Relaxed point defects in Zn4V2O9 (P21)

Each is one defect in a periodic cell, named by the atoms that it adds and removes. Nearby atoms may have rearranged, and its site needn't be the most stable one. Unless it was free, the lattice is the bulk crystal's, which may come from another functional.

Mn in place of one V atom (MnO72V15Zn32, charge +2), loosely relaxed in r2SCAN:
120
Lattice="-4.9793 0 -9.155 9.6683 -8.135 -0.0452 -9.6683 -8.135 0.0452" pbc="T T T"
V -3.612 -14.88 -9.1
V -3.559 -6.732 -9.142
V -9.683 -6.696 -8.883
O -1.828 -11.109 -8.818
V 0.047 -6.721 -8.848
O -1.834 -3.083 -8.776
O -6.599 -12.415 -8.658
O -6.568 -4.341 -8.642
O -5.202 -6.696 -8.465
Zn -3.484 -10.152 -8.439
Zn -3.499 -2.116 -8.396
O -5.251 -14.795 -8.331
O 0.819 -10.652 -8.152
O -8.845 -10.666 -8.134
O 3.358 -9.697 -8.001
O 0.132 -5.261 -8.017
O -9.656 -5.245 -8.008
O -6.318 -9.647 -7.942
O -10.021 -7.973 -7.765
O -2.543 -6.323 -7.792
O -2.583 -14.475 -7.746
O -0.332 -7.978 -7.725
Zn -2.042 -12.597 -7.34
Zn -2.085 -4.487 -7.242
Zn -5.399 -13.062 -7.132
Zn 4.182 -8.212 -7.055
Zn -5.4 -5.009 -7.066
O -3.891 -11.908 -7.026
Zn -5.47 -8.151 -6.978
O -3.925 -3.759 -7.021
Zn 1.027 -12.184 -6.808
Zn -8.703 -9.128 -6.778
O -3.672 -9.046 -6.839
Zn 1.074 -4.04 -6.781
O -3.692 -0.923 -6.817
Zn 0.972 -9.132 -6.749
Zn -11.691 -7.994 -6.627
Zn -2.042 -7.924 -6.563
O -7.303 -7.905 -6.111
O 2.44 -7.912 -6.102
O 2.635 -5.103 -6.063
O -7.135 -5.073 -6.042
O -0.835 -12.022 -5.882
O -0.823 -3.888 -5.863
O -4.899 -6.603 -5.824
O -4.761 -14.834 -5.708
Zn -4.051 -10.565 -5.615
O -10.517 -9.181 -5.556
Zn -4.065 -2.471 -5.582
O -8.115 -10.628 -5.523
O 1.558 -10.628 -5.541
O -0.857 -9.199 -5.549
V -7.498 -6.496 -5.086
V 2.243 -6.501 -5.071
O -2.309 -6.706 -4.958
O -2.299 -14.912 -4.894
V -1.057 -10.696 -4.767
V -1.042 -2.534 -4.777
O -9.126 -6.382 -4.68
O 0.636 -6.372 -4.664
O -5.577 -10.466 -4.478
O 4.095 -10.403 -4.488
Mn -3.85 -14.793 -4.375
V -3.946 -6.606 -4.401
O -2.7 -10.83 -4.208
O -2.675 -2.639 -4.21
V -7.191 -10.56 -4.056
V 2.481 -10.556 -4.081
O -4.018 -13.373 -3.64
O 3.21 -6.563 -3.622
O -6.569 -6.549 -3.633
Zn -0.931 -6.505 -3.58
O -4.154 -5.119 -3.589
Zn -0.852 -14.658 -3.479
O 5.595 -7.895 -3.381
O -0.089 -2.527 -3.359
O -0.103 -10.703 -3.344
O -4.17 -7.953 -3.304
O -7.546 -9.143 -3.081
O 2.088 -9.125 -3.141
O 2.28 -3.848 -3.091
O 2.316 -11.96 -3.035
Zn -2.925 -11.943 -2.556
Zn -2.921 -3.868 -2.605
Zn -6.035 -8.105 -2.386
Zn -5.926 -5.052 -2.397
O -1.292 -4.983 -2.354
O -1.34 -13.119 -2.332
Zn 3.557 -5.07 -2.273
Zn 0.487 -12.204 -2.16
Zn 3.478 -8.115 -2.243
Zn 0.478 -4.095 -2.193
O -1.103 -15.99 -2.115
Zn 0.374 -9.071 -2.097
O -1.062 -7.808 -2.143
Zn -9.271 -9.092 -2.033
Zn -2.898 -8.511 -1.913
Zn 6.749 -8.588 -1.79
O -4.63 -12.069 -1.498
O -2.438 -10.348 -1.367
O -4.607 -3.893 -1.391
O -2.386 -2.303 -1.364
O 4.747 -9.276 -1.252
O 1.21 -13.732 -1.162
O 1.4 -5.557 -1.198
O -5.112 -9.36 -1.128
O -5.883 -6.58 -1.023
O 3.893 -6.59 -1.023
Zn -1.482 -6.123 -0.761
Zn -1.494 -14.214 -0.696
O 0.224 -10.714 -0.716
O 0.263 -2.635 -0.726
O 1.668 -8.343 -0.568
O -3.175 -7.056 -0.459
O -8.141 -8.36 -0.44
O 6.563 -7.111 -0.399
V -4.999 -10.819 -0.302
V 4.703 -10.751 -0.343
V -1.423 -10.777 -0.019
V -1.375 -2.723 -0.02

Mn in place of one V atom (MnO72V15Zn32, charge -1, atomic moments summing to 2.9 μB), loosely relaxed in r2SCAN:
120
Lattice="-4.9793 0 -9.155 9.6683 -8.135 -0.0452 -9.6683 -8.135 0.0452" pbc="T T T"
V -3.609 -6.757 -9.127
V 0.012 -6.697 -8.907
V -9.644 -6.732 -8.832
O -1.843 -3.043 -8.761
O -6.551 -12.45 -8.657
O -1.852 -11.243 -8.699
O -5.183 -14.847 -8.56
O -6.563 -4.308 -8.627
Zn -3.495 -10.206 -8.385
O -5.252 -6.692 -8.417
Zn -3.47 -2.018 -8.425
O 0.835 -10.66 -8.102
O -8.846 -10.628 -8.07
O 0.046 -5.235 -8.056
O -6.266 -9.67 -7.98
O 3.409 -9.665 -7.989
O -9.537 -5.268 -8.006
O -2.56 -14.434 -7.825
O -0.384 -7.933 -7.759
O -2.592 -6.305 -7.794
O -10.074 -7.946 -7.681
Zn -2.108 -4.464 -7.278
Zn -2.142 -12.637 -7.188
Zn -5.396 -13.096 -7.098
Zn 4.231 -8.103 -7.08
O -3.939 -11.832 -7.036
Zn -5.479 -8.173 -6.968
Zn -5.404 -5.012 -7.048
O -3.939 -3.764 -6.996
Zn 1.037 -12.176 -6.769
Zn 0.939 -9.117 -6.805
O -3.67 -9.035 -6.795
Zn 0.99 -4.023 -6.797
O -3.674 -0.916 -6.831
Zn -8.764 -9.108 -6.716
Zn -2.05 -7.912 -6.577
Zn -11.793 -7.847 -6.437
O 2.339 -7.877 -6.24
O -7.313 -7.918 -6.096
O 2.484 -5.016 -6.082
O -5.019 -14.632 -5.966
O -7.136 -5.09 -6.009
O -0.855 -3.895 -5.855
O -0.832 -12.036 -5.846
O -4.882 -6.624 -5.799
Zn -4.042 -10.577 -5.569
O -0.828 -9.188 -5.582
Zn -4.043 -2.421 -5.595
O -8.17 -10.609 -5.465
O 1.549 -10.606 -5.523
O -10.545 -9.185 -5.503
V 2.318 -6.496 -5.17
V -7.511 -6.516 -5.053
O -2.516 -14.852 -4.933
O -2.268 -6.706 -4.948
V -1.021 -10.669 -4.762
V -1.044 -2.543 -4.751
O -9.124 -6.412 -4.631
O -5.6 -10.439 -4.497
O 4.098 -10.418 -4.516
O 0.767 -6.425 -4.528
Mn 5.439 -6.655 -4.398
V -3.912 -6.62 -4.391
O -2.652 -10.74 -4.197
O -2.678 -2.658 -4.188
V 2.492 -10.542 -4.074
V -7.195 -10.588 -4.038
O 3.398 -6.643 -3.776
Zn -1.106 -14.667 -3.656
O -4.237 -13.153 -3.683
O -6.559 -6.578 -3.611
Zn -0.878 -6.519 -3.567
O -4.139 -5.139 -3.589
O -0.059 -10.671 -3.347
O -4.13 -7.961 -3.288
O -0.087 -2.55 -3.327
O 5.562 -7.997 -3.187
O 2.334 -11.971 -3.072
O -7.512 -9.164 -3.07
O 2.159 -9.121 -3.096
O 2.327 -3.877 -3.055
Zn -2.952 -12.059 -2.658
Zn -2.939 -3.855 -2.569
Zn 3.818 -5.054 -2.48
O -1.302 -13.121 -2.38
Zn 3.724 -8.153 -2.378
Zn -6.008 -8.12 -2.353
Zn -5.942 -5.071 -2.366
O -1.311 -4.99 -2.344
O -0.998 -15.943 -2.156
Zn 0.492 -12.255 -2.21
Zn 0.496 -4.102 -2.169
Zn 0.434 -9.074 -2.066
O -1.046 -7.838 -2.142
Zn -9.223 -9.061 -2.037
Zn 6.871 -8.55 -1.951
Zn -2.878 -8.571 -1.878
O -4.568 -12.034 -1.369
O -2.394 -10.413 -1.375
O -4.611 -3.911 -1.404
O 1.383 -13.724 -1.264
O -2.404 -2.252 -1.332
O 1.272 -5.638 -1.219
O -5.038 -9.336 -1.115
O 3.855 -6.563 -1.077
O 4.503 -9.381 -1.043
O -5.782 -6.592 -1.021
Zn -1.47 -14.276 -0.809
Zn -1.489 -6.133 -0.756
O 0.276 -10.77 -0.744
O 0.269 -2.622 -0.721
O -7.998 -8.383 -0.501
O 1.584 -8.387 -0.475
O -3.125 -7.148 -0.381
O 6.539 -7.094 -0.426
V -4.982 -10.79 -0.255
V 4.657 -10.843 -0.258
V 1.445 -14.878 -0.04
V -1.366 -10.828 -0.042
V -1.371 -2.684 -0.003
